Relaxed surfaces of Y2Ru3Si (R-3m)

Miller indices refer to the conventional cell with roughly a = 5.5 Å, c = 11.8 Å. A slab's termination, or an adsorbate's site, needn't be the most stable one. Unless it was free, the lattice is the bulk crystal's, which may come from another functional.

A (0001) slab (12 Ru, 4 Si and 8 Y atoms), relaxed in RPBE:
24
Lattice="5.5714 0 0 0 9.6499 0 0 0 23.2586" pbc="T T F"
Si 0 9.62 7.936
Y 2.786 1.224 8.064
Y 0 6.142 8.096
Ru 0 1.808 9.511
Ru 1.49 3.956 9.553
Ru 4.081 3.956 9.553
Ru 2.786 6.38 9.648
Ru 1.463 8.653 9.574
Ru 4.108 8.653 9.574
Y 0 6.445 11.146
Y 2.786 1.577 11.259
Si 0 3.297 11.559
Si 2.786 7.961 11.699
Y 0 0.031 11.999
Y 2.786 4.814 12.113
Ru 0 4.879 13.611
Ru 1.323 2.606 13.685
Ru 4.249 2.606 13.685
Ru 1.296 7.302 13.706
Ru 4.276 7.302 13.706
Ru 2.786 9.451 13.747
Y 0 0.384 15.195
Y 2.786 5.116 15.162
Si 2.786 1.638 15.323

A (0001) slab with N added as an adsorbate (1 N, 12 Ru, 4 Si and 8 Y atoms), relaxed in RPBE with the first 15 atoms held:
25
Lattice="5.5714 0 0 0 9.6499 0 0 0 23.2586" pbc="T T F"
Si 0 9.62 6.686
Y 2.786 1.224 6.814
Y 0 6.142 6.846
Ru 0 1.808 8.261
Ru 1.49 3.956 8.303
Ru 4.081 3.956 8.303
Ru 1.463 8.653 8.324
Ru 4.108 8.653 8.324
Ru 2.786 6.38 8.398
Y 0 6.445 9.896
Y 2.786 1.577 10.009
Si 0 3.297 10.309
Si 2.786 7.961 10.449
Y 0 0.031 10.749
Y 2.786 4.814 10.863
Ru 1.326 2.533 12.396
Ru 4.2 2.556 12.419
Ru 5.407 4.79 12.355
Ru 1.357 7.352 12.43
Ru 4.194 7.272 12.549
Ru 2.781 9.48 12.502
N 0.092 6.334 13.572
Y 5.555 0.419 13.954
Y 2.112 5.013 13.984
Si 2.756 1.65 14.113

A (0001) slab (12 Ru, 4 Si and 8 Y atoms), relaxed in RPBE with the first 15 atoms held:
24
Lattice="5.5714 0 0 0 9.6499 0 0 0 23.2586" pbc="T T F"
Si 0 9.62 6.686
Y 2.786 1.224 6.814
Y 0 6.142 6.846
Ru 0 1.808 8.261
Ru 1.49 3.956 8.303
Ru 4.081 3.956 8.303
Ru 1.463 8.653 8.324
Ru 4.108 8.653 8.324
Ru 2.786 6.38 8.398
Y 0 6.445 9.896
Y 2.786 1.577 10.009
Si 0 3.297 10.309
Si 2.786 7.961 10.449
Y 0 0.031 10.749
Y 2.786 4.814 10.863
Ru 5.376 4.868 12.325
Ru 1.261 2.407 12.385
Ru 1.295 7.324 12.433
Ru 4.267 2.61 12.499
Ru 4.283 7.238 12.467
Ru 2.719 9.443 12.489
Y 2.14 4.664 13.924
Y 5.471 0.199 13.965
Si 2.757 1.59 14.091
